Relaxed structures from a DFT study of interstitial O in amorphous In-Zn oxide (In:Zn = 1:1)

They can include metastable forms and reference structures, such as a clean host or a free molecule. Learned potentials proposed many of the starting structures, and made any amorphous part.

A periodic cell (In36O91Zn36, charge -1, net moment 1 μB), relaxed in r2SCAN:
163
Lattice="12.8149 0 0 0 12.8149 0 0 0 12.8149" pbc="T T T"
O 1.848 2.081 0.036
O 7.891 9.384 0.174
O 11.175 11.82 0.418
O 1.168 11.578 0.465
O 3.02 9.245 0.617
In 5.237 12.638 0.58
O 6.481 1.53 0.767
In 9.656 10.339 0.755
Zn 4.92 9.012 0.896
O 8.74 3.501 1.071
Zn 7.54 4.994 1.185
In 4.596 5.565 1.327
Zn 11.792 1.924 1.404
O 0.598 6.379 1.363
O 5.504 10.791 1.428
O 3.832 3.495 1.5
O 11.534 3.836 1.508
O 8.241 6.781 1.508
In 10.348 7.129 1.566
Zn 12.629 12.274 1.643
In 8.335 0.841 1.722
Zn 2.195 10.481 1.824
O 5.503 7.487 1.878
O 8.624 11.653 2.085
In 2.311 2.031 2.153
O 10.53 9.035 2.203
O 4.121 0.871 2.341
O 0.413 1.152 2.415
O 10.179 1.428 2.521
In 5.528 2.515 2.479
O 6.181 4.54 2.514
Zn 6.934 10.918 2.695
Zn 1.611 7.277 2.753
In 9.822 3.559 2.938
In 12.659 4.957 2.889
Zn 7.261 7.774 2.853
O 3.337 6.224 2.997
O 1.107 9.098 3.016
O 10.661 5.84 3.126
O 12.045 11.467 3.241
O 1.484 3.573 3.329
O 7.199 1.55 3.406
Zn 12.01 9.513 3.408
O 2.529 11.514 3.475
Zn 4.636 7.495 3.677
Zn 10.519 12.674 3.727
O 7.49 9.425 3.799
Zn 4.089 12.609 4.047
O 11.532 3.48 4.17
O 0.853 6.125 4.341
O 5.936 11.789 4.317
Zn 0.157 2.198 4.391
O 8.518 4.417 4.416
In 2.773 4.774 4.434
Zn 2.351 9.717 4.441
In 6.393 4.853 4.535
O 6.381 6.948 4.49
O 4.612 3.641 4.588
O 4.088 9.023 4.575
In 0.71 12.179 4.59
Zn 9.74 6.094 4.758
O 1.724 1.167 4.885
O 11.81 0.595 5.086
In 9.142 9.841 5.139
O 9.151 12.214 5.08
In 7.281 0.439 5.219
O 11.172 9.688 5.164
In 5.735 9.958 5.398
O 9.194 7.653 5.718
O 4.335 0.802 5.818
O 1.18 10.493 5.794
Zn 11.28 3.609 6.077
Zn 5.058 2.597 6.179
O 7.071 2.304 6.257
O 2.784 5.664 6.334
O 0.292 3.861 6.496
In 8.478 3.85 6.549
O 10.22 5.203 6.487
In 0.613 5.959 6.452
In 7.203 7.351 6.49
O 7.52 9.709 6.495
Zn 2.488 1.053 6.608
O 6.712 5.187 6.593
Zn 12.41 9.562 6.614
In 10.616 0.255 6.751
O 10.096 2.33 7.019
O 4.577 10.655 7.041
O 12.342 7.607 7.169
Zn 2.593 10.5 7.231
Zn 3.659 7.212 7.308
O 5.402 8.029 7.267
Zn 4.926 12.498 7.311
O 6.924 12.694 7.293
In 10.337 7.036 7.619
O 9.812 11.383 7.65
Zn 0.284 2.414 7.831
O 2.434 8.648 7.776
Zn 7.892 11.14 7.837
O 12.351 0.638 7.936
O 2.263 2.682 7.925
O 2.403 12.352 7.861
O 5.103 3.035 8.084
Zn 2.589 4.636 8.163
Zn 5.6 4.948 8.215
O 8.264 6.855 8.238
Zn 5.267 9.499 8.495
O 12.644 10.18 8.463
In 6.878 1.794 8.579
O 8.263 3.691 8.618
O 1.035 5.823 8.608
O 3.946 5.892 8.797
O 4.992 0.537 9.075
In 0.996 8.077 9.111
O 10.198 8.63 9.121
In 0.714 12.142 9.109
In 10.018 2.611 9.219
O 7.142 9.924 9.283
In 10.709 10.627 9.33
O 8.736 0.98 9.407
In 3.538 1.948 9.38
O 12.059 3.091 9.44
Zn 8.245 8.392 9.412
O 10.609 5.874 9.486
Zn 12.381 5.104 9.608
In 8.391 5.417 9.872
O 6.242 5.507 9.991
O 4.668 10.174 10.21
O 1.671 0.976 10.337
Zn 4.846 12.109 10.44
O 11.745 12.075 10.511
O 1.362 10.637 10.629
O 6.535 2.38 10.662
O 3.699 3.465 10.731
O 8.968 10.895 10.667
In 4.445 6.634 10.767
O 12.799 7.53 10.839
O 2.628 7.78 10.773
Zn 8.153 12.68 10.863
O 8.504 7.225 11.02
In 10.688 7.554 10.961
In 0.531 2.536 11.144
O 9.394 3.776 11.064
Zn 5.567 3.982 11.052
In 3.034 9.769 11.438
In 6.703 9.986 11.392
O 0.219 4.614 11.511
O 6.47 12.054 11.6
Zn 10.769 0.343 11.847
O 5.63 8.12 11.881
O 10.923 9.386 12.024
In 12.553 10.65 11.953
O 3.74 12.162 12.046
In 7.915 2.603 12.124
Zn 2.048 0.184 12.168
O 11.634 2.047 12.241
In 1.261 6.472 12.176
O 8.961 0.801 12.418
In 10.984 4.23 12.371
O 3.257 5.676 12.432
Zn 3.114 3.596 12.508
O 10.726 6.255 12.609
Zn 7.407 7.461 12.624
O 6.096 5.022 12.668

A periodic cell (In36O91Zn36, charge -1, net moment 1 μB), relaxed in HSE06:
163
Lattice="12.8149 0 0 0 12.8149 0 0 0 12.8149" pbc="T T T"
O 1.834 2.096 0.03
O 7.921 9.401 0.107
O 11.169 11.818 0.42
O 1.15 11.591 0.463
O 3.03 9.281 0.577
In 5.247 12.635 0.577
O 6.487 1.51 0.769
In 9.671 10.324 0.754
Zn 4.912 9.014 0.897
O 8.706 3.51 1.09
Zn 7.505 5.004 1.195
In 4.578 5.563 1.341
Zn 11.762 1.942 1.403
O 0.62 6.332 1.36
O 5.535 10.796 1.409
O 3.833 3.496 1.498
O 11.502 3.854 1.502
O 8.229 6.789 1.5
In 10.326 7.113 1.569
In 8.326 0.824 1.727
Zn 12.624 12.278 1.652
Zn 2.172 10.481 1.802
O 5.479 7.487 1.886
In 2.306 2.045 2.133
O 8.623 11.645 2.063
O 10.531 9.015 2.184
O 4.108 0.894 2.345
O 0.402 1.176 2.391
O 10.154 1.434 2.525
In 5.534 2.506 2.451
O 6.159 4.524 2.531
Zn 6.939 10.917 2.711
Zn 1.592 7.255 2.758
In 9.81 3.56 2.935
In 12.651 4.939 2.89
Zn 7.239 7.769 2.858
O 3.337 6.219 3.015
O 1.108 9.084 3.004
O 10.66 5.844 3.129
O 12.052 11.466 3.249
O 1.491 3.567 3.332
O 7.171 1.521 3.4
Zn 11.997 9.511 3.405
O 2.522 11.51 3.464
Zn 4.64 7.487 3.697
Zn 10.51 12.671 3.737
O 7.502 9.419 3.803
Zn 4.079 12.621 4.043
O 11.528 3.467 4.152
Zn 0.144 2.159 4.348
O 0.837 6.102 4.337
O 5.93 11.787 4.333
O 8.515 4.401 4.414
In 2.771 4.77 4.434
Zn 2.363 9.718 4.412
In 6.394 4.843 4.542
O 6.386 6.928 4.496
O 4.605 3.677 4.63
O 4.104 9.027 4.585
In 0.707 12.152 4.603
Zn 9.734 6.087 4.765
O 1.697 1.132 4.898
O 11.804 0.573 5.089
In 9.134 9.831 5.146
O 9.132 12.213 5.078
In 7.279 0.436 5.222
O 11.155 9.675 5.167
In 5.731 9.971 5.413
O 9.183 7.648 5.729
O 4.322 0.807 5.826
O 1.194 10.474 5.781
Zn 11.27 3.615 6.057
Zn 5.068 2.59 6.184
O 7.083 2.303 6.253
O 2.764 5.671 6.325
In 0.608 5.947 6.443
O 0.264 3.875 6.522
O 10.203 5.2 6.49
In 7.204 7.342 6.494
O 7.515 9.721 6.493
Zn 2.479 1.041 6.614
In 8.475 3.848 6.552
O 6.728 5.186 6.593
Zn 12.429 9.537 6.604
In 10.628 0.274 6.756
O 10.096 2.334 7.021
O 4.58 10.654 7.054
O 12.335 7.579 7.162
Zn 2.588 10.484 7.243
Zn 3.673 7.211 7.317
O 5.417 8.022 7.271
Zn 4.918 12.503 7.319
O 6.914 12.709 7.298
In 10.333 7.032 7.623
O 9.815 11.419 7.648
O 2.42 8.626 7.783
Zn 7.897 11.156 7.833
O 12.36 0.641 7.933
Zn 0.282 2.426 7.85
O 2.271 2.681 7.926
O 2.395 12.338 7.867
O 5.124 3.033 8.095
Zn 2.6 4.641 8.141
Zn 5.622 4.945 8.231
O 8.271 6.874 8.242
O 12.661 10.21 8.439
Zn 5.313 9.512 8.494
In 6.875 1.8 8.584
O 8.274 3.714 8.619
O 1.034 5.803 8.601
O 3.959 5.886 8.806
O 4.976 0.551 9.086
In 1.03 7.984 9.108
O 10.227 8.641 9.125
In 0.717 12.152 9.106
In 10.004 2.629 9.213
O 7.171 9.94 9.314
In 10.752 10.633 9.277
O 8.727 1.011 9.402
In 3.538 1.964 9.383
Zn 8.277 8.406 9.425
O 12.037 3.086 9.454
O 10.614 5.891 9.484
Zn 12.373 5.094 9.605
In 8.402 5.434 9.866
O 6.255 5.507 10.011
O 4.66 10.174 10.222
O 1.657 0.998 10.331
Zn 4.829 12.114 10.447
O 11.741 12.069 10.505
O 9.025 10.952 10.626
O 6.587 2.386 10.68
O 3.731 3.45 10.743
O 1.368 10.681 10.652
In 4.454 6.614 10.781
O 0.005 7.487 10.826
O 2.639 7.755 10.763
Zn 8.118 12.72 10.859
O 8.535 7.217 11.017
In 10.712 7.569 10.966
O 9.41 3.797 11.072
Zn 5.593 3.968 11.068
In 0.508 2.523 11.151
In 3.014 9.737 11.398
In 6.66 9.989 11.391
O 0.217 4.598 11.509
O 6.465 12.045 11.589
Zn 10.768 0.34 11.852
O 5.63 8.116 11.875
In 12.549 10.67 11.949
O 10.967 9.374 12.044
In 7.96 2.609 12.134
O 3.755 12.239 12.056
Zn 2.04 0.188 12.159
O 11.621 2.053 12.242
In 1.255 6.442 12.181
O 8.959 0.801 12.423
In 11.001 4.254 12.362
O 3.249 5.678 12.434
Zn 3.11 3.598 12.504
O 10.749 6.271 12.615
Zn 7.425 7.482 12.605
O 6.06 5.037 12.685

A periodic cell (In36O91Zn36, charge -2), relaxed in r2SCAN:
163
Lattice="12.8149 0 0 0 12.8149 0 0 0 12.8149" pbc="T T T"
O 1.855 2.091 0.041
O 7.807 9.287 0.269
O 1.217 11.544 0.425
O 11.215 11.766 0.43
In 5.259 12.633 0.538
In 9.604 10.343 0.59
O 3.062 9.233 0.659
O 6.48 1.533 0.75
Zn 5.001 9.045 0.849
O 8.754 3.475 1.061
Zn 7.573 4.972 1.188
In 4.604 5.579 1.314
O 0.617 6.387 1.347
Zn 11.844 1.911 1.448
O 3.838 3.508 1.494
O 11.558 3.817 1.518
O 8.254 6.754 1.5
In 10.347 7.206 1.524
O 5.443 10.827 1.474
Zn 12.67 12.233 1.629
In 8.352 0.848 1.721
O 5.513 7.494 1.841
Zn 2.249 10.486 1.841
O 8.582 11.646 1.98
In 2.315 2.039 2.174
O 10.412 9.092 2.249
O 4.124 0.88 2.339
O 0.466 1.092 2.399
O 10.197 1.429 2.534
In 5.532 2.507 2.467
O 6.184 4.529 2.487
Zn 1.608 7.304 2.74
Zn 6.934 10.932 2.667
Zn 7.278 7.783 2.802
In 9.835 3.561 2.929
In 12.652 4.982 2.883
O 3.341 6.248 2.976
O 1.075 9.117 3.009
O 10.673 5.883 3.085
O 1.486 3.588 3.337
O 12.056 11.5 3.256
O 7.211 1.556 3.399
Zn 11.958 9.548 3.378
O 2.534 11.531 3.481
Zn 4.645 7.532 3.637
O 7.443 9.425 3.774
Zn 10.57 12.73 3.765
Zn 4.111 12.611 4.041
O 11.523 3.51 4.171
O 0.864 6.13 4.34
O 5.954 11.804 4.322
O 8.519 4.422 4.4
In 2.79 4.804 4.416
Zn 2.308 9.731 4.446
In 6.394 4.861 4.507
O 6.376 6.95 4.451
O 4.06 9.052 4.526
Zn 0.25 2.358 4.61
O 4.618 3.645 4.574
In 0.721 12.238 4.571
Zn 9.759 6.095 4.728
O 1.768 1.195 4.902
O 11.844 0.649 5.137
In 9.125 9.804 5.058
O 9.178 12.23 5.087
In 7.303 0.445 5.218
O 11.148 9.731 5.158
In 5.72 9.953 5.372
O 9.177 7.645 5.681
O 4.345 0.801 5.828
O 1.154 10.528 5.796
Zn 11.24 3.608 6.085
O 7.066 2.308 6.249
Zn 5.059 2.603 6.172
O 2.796 5.652 6.324
O 0.307 3.744 6.372
In 8.46 3.861 6.542
O 10.206 5.205 6.476
In 0.607 5.933 6.457
In 7.186 7.356 6.458
O 7.523 9.71 6.453
Zn 2.508 1.034 6.637
O 6.696 5.191 6.573
Zn 12.384 9.554 6.609
In 10.615 0.241 6.772
O 10.071 2.325 7.024
O 4.572 10.671 7.008
O 12.296 7.593 7.091
O 5.358 8.033 7.187
Zn 2.6 10.515 7.207
Zn 3.603 7.223 7.32
Zn 4.971 12.497 7.303
O 6.952 12.703 7.298
In 10.336 7.046 7.612
O 2.392 8.672 7.789
Zn 7.872 11.105 7.827
O 9.78 11.439 7.766
Zn 0.278 2.431 7.856
O 2.263 2.648 7.939
O 2.364 12.337 7.889
O 12.308 0.662 7.994
O 5.096 3.042 8.08
Zn 2.607 4.609 8.159
Zn 5.588 4.958 8.203
O 8.26 6.849 8.2
O 1.017 5.676 8.52
Zn 5.25 9.475 8.467
O 12.551 10.193 8.47
In 6.879 1.8 8.599
O 8.252 3.687 8.613
O 3.937 5.91 8.798
O 5.003 0.536 9.073
In 0.666 12.124 9.11
In 10.025 2.617 9.219
O 10.18 8.644 9.17
O 7.101 9.878 9.23
In 0.997 8.412 9.264
In 3.547 1.936 9.4
O 12.056 3.116 9.447
Zn 8.223 8.366 9.383
O 8.721 1.01 9.472
O 10.57 5.859 9.465
In 10.585 10.662 9.479
Zn 12.399 5.199 9.659
In 8.389 5.414 9.859
O 6.241 5.529 9.967
O 4.582 10.174 10.13
O 1.668 0.941 10.354
Zn 4.877 12.053 10.401
O 1.306 10.346 10.574
O 11.822 12.038 10.567
O 6.507 2.424 10.669
O 3.71 3.464 10.734
O 12.775 7.324 10.697
In 4.433 6.676 10.751
O 2.601 7.79 10.833
Zn 8.226 12.626 10.896
O 8.479 7.224 11.015
In 10.674 7.513 10.969
In 0.52 2.52 11.133
O 9.397 3.773 11.059
Zn 5.568 4.035 11.066
O 9.098 10.9 11.057
In 6.909 9.991 11.349
O 0.23 4.586 11.541
In 3.09 9.79 11.496
O 6.476 12.032 11.583
O 5.612 8.172 11.817
Zn 10.791 0.302 11.893
In 12.571 10.577 12.001
O 3.738 12.139 12.015
In 7.931 2.575 12.092
Zn 2.076 0.218 12.204
In 1.271 6.457 12.158
O 11.092 9.159 12.237
O 11.651 2.021 12.265
O 8.995 0.825 12.449
In 10.984 4.194 12.387
O 3.275 5.668 12.418
Zn 3.102 3.604 12.505
O 6.14 5.138 12.649
O 10.701 6.211 12.616
Zn 7.317 7.368 12.605

A periodic cell (In36O91Zn36, charge -2), relaxed in HSE06:
163
Lattice="12.8149 0 0 0 12.8149 0 0 0 12.8149" pbc="T T T"
O 1.847 2.105 0.03
O 7.854 9.283 0.231
O 1.221 11.566 0.43
O 11.234 11.779 0.428
In 5.278 12.615 0.53
In 9.636 10.346 0.551
O 3.093 9.273 0.654
O 6.478 1.502 0.751
Zn 5.019 9.048 0.857
O 8.691 3.459 1.095
Zn 7.531 4.971 1.208
In 4.586 5.577 1.329
O 0.641 6.34 1.334
Zn 11.809 1.94 1.445
O 3.837 3.507 1.488
O 11.507 3.848 1.501
O 8.24 6.747 1.504
In 10.316 7.17 1.533
O 5.498 10.831 1.463
Zn 12.681 12.253 1.644
In 8.343 0.835 1.723
Zn 2.232 10.486 1.842
O 5.497 7.49 1.855
O 8.601 11.641 1.952
O 10.486 9.077 2.139
In 2.306 2.052 2.155
O 4.103 0.898 2.346
O 0.451 1.134 2.372
In 5.534 2.489 2.434
O 10.173 1.431 2.537
O 6.151 4.508 2.506
Zn 1.584 7.278 2.741
Zn 6.97 10.929 2.682
Zn 7.255 7.768 2.818
In 9.812 3.552 2.925
In 12.639 4.959 2.88
O 3.341 6.24 2.99
O 1.081 9.102 3.004
O 10.676 5.892 3.099
O 1.492 3.579 3.34
O 12.07 11.507 3.263
O 7.183 1.526 3.391
Zn 11.947 9.556 3.368
O 2.525 11.524 3.492
Zn 4.639 7.524 3.658
O 7.468 9.416 3.782
Zn 10.565 12.732 3.778
Zn 4.098 12.626 4.044
O 11.51 3.492 4.141
O 0.855 6.098 4.324
O 5.956 11.806 4.335
O 8.504 4.403 4.393
In 2.783 4.802 4.417
Zn 2.313 9.726 4.433
In 6.384 4.843 4.516
O 6.37 6.925 4.46
O 4.076 9.055 4.543
Zn 0.249 2.336 4.594
O 4.602 3.674 4.617
In 0.71 12.208 4.606
Zn 9.741 6.077 4.737
O 1.745 1.152 4.917
O 11.835 0.627 5.149
In 9.111 9.782 5.094
O 9.166 12.244 5.106
In 7.301 0.448 5.224
O 11.124 9.733 5.151
In 5.716 9.975 5.379
O 9.141 7.631 5.684
O 4.336 0.802 5.843
O 1.152 10.498 5.799
Zn 11.217 3.594 6.054
O 7.069 2.307 6.243
Zn 5.062 2.598 6.183
O 0.282 3.726 6.347
O 2.777 5.664 6.314
In 0.593 5.911 6.437
In 8.445 3.854 6.549
O 10.173 5.179 6.476
In 7.165 7.337 6.463
O 7.507 9.72 6.458
Zn 2.501 1.022 6.647
O 6.696 5.181 6.575
Zn 12.386 9.505 6.607
In 10.613 0.248 6.784
O 10.063 2.321 7.032
O 12.23 7.54 6.977
O 4.576 10.671 7.015
O 5.359 8.014 7.208
Zn 2.599 10.5 7.218
Zn 3.589 7.222 7.349
Zn 4.974 12.501 7.313
O 6.951 12.719 7.312
In 10.321 7.021 7.602
O 2.37 8.664 7.821
Zn 7.886 11.121 7.829
O 9.795 11.459 7.801
Zn 0.274 2.45 7.857
O 2.272 2.644 7.937
O 2.345 12.318 7.894
O 12.318 0.667 7.975
O 5.117 3.041 8.097
Zn 2.605 4.62 8.14
Zn 5.594 4.96 8.224
O 8.257 6.843 8.196
O 0.992 5.628 8.475
Zn 5.276 9.48 8.467
O 12.563 10.176 8.487
In 6.876 1.807 8.619
O 8.257 3.701 8.619
O 3.937 5.906 8.822
O 4.989 0.552 9.085
O 10.192 8.639 9.146
In 0.652 12.14 9.092
In 10.016 2.636 9.213
O 7.117 9.874 9.243
In 1.037 8.49 9.346
In 3.55 1.957 9.398
Zn 8.243 8.361 9.375
O 8.717 1.043 9.482
O 12.039 3.106 9.454
O 10.573 5.866 9.46
In 10.596 10.646 9.5
Zn 12.402 5.2 9.644
In 8.394 5.423 9.856
O 6.248 5.537 9.988
O 4.574 10.183 10.122
O 1.661 0.956 10.349
Zn 4.878 12.054 10.401
O 1.336 10.359 10.598
O 11.835 12.05 10.552
O 6.552 2.441 10.692
O 3.739 3.446 10.749
O 12.806 7.307 10.683
In 4.442 6.677 10.768
In 10.699 7.521 10.945
O 2.621 7.803 10.863
Zn 8.221 12.646 10.901
O 8.505 7.216 11.007
O 9.105 10.931 11.044
In 0.504 2.509 11.129
O 9.416 3.798 11.072
Zn 5.587 4.033 11.085
In 6.938 10.001 11.347
O 0.242 4.577 11.526
In 3.121 9.797 11.503
O 6.478 12.021 11.573
O 5.623 8.188 11.809
Zn 10.798 0.31 11.896
In 12.595 10.629 11.995
O 3.755 12.166 12.025
In 7.976 2.583 12.099
O 11.109 9.236 12.094
Zn 2.092 0.235 12.196
In 1.277 6.446 12.155
O 11.646 2.039 12.259
In 11.022 4.234 12.357
O 3.273 5.674 12.417
O 8.999 0.831 12.457
Zn 3.095 3.612 12.501
O 10.733 6.246 12.608
Zn 7.33 7.374 12.588
O 6.111 5.164 12.667
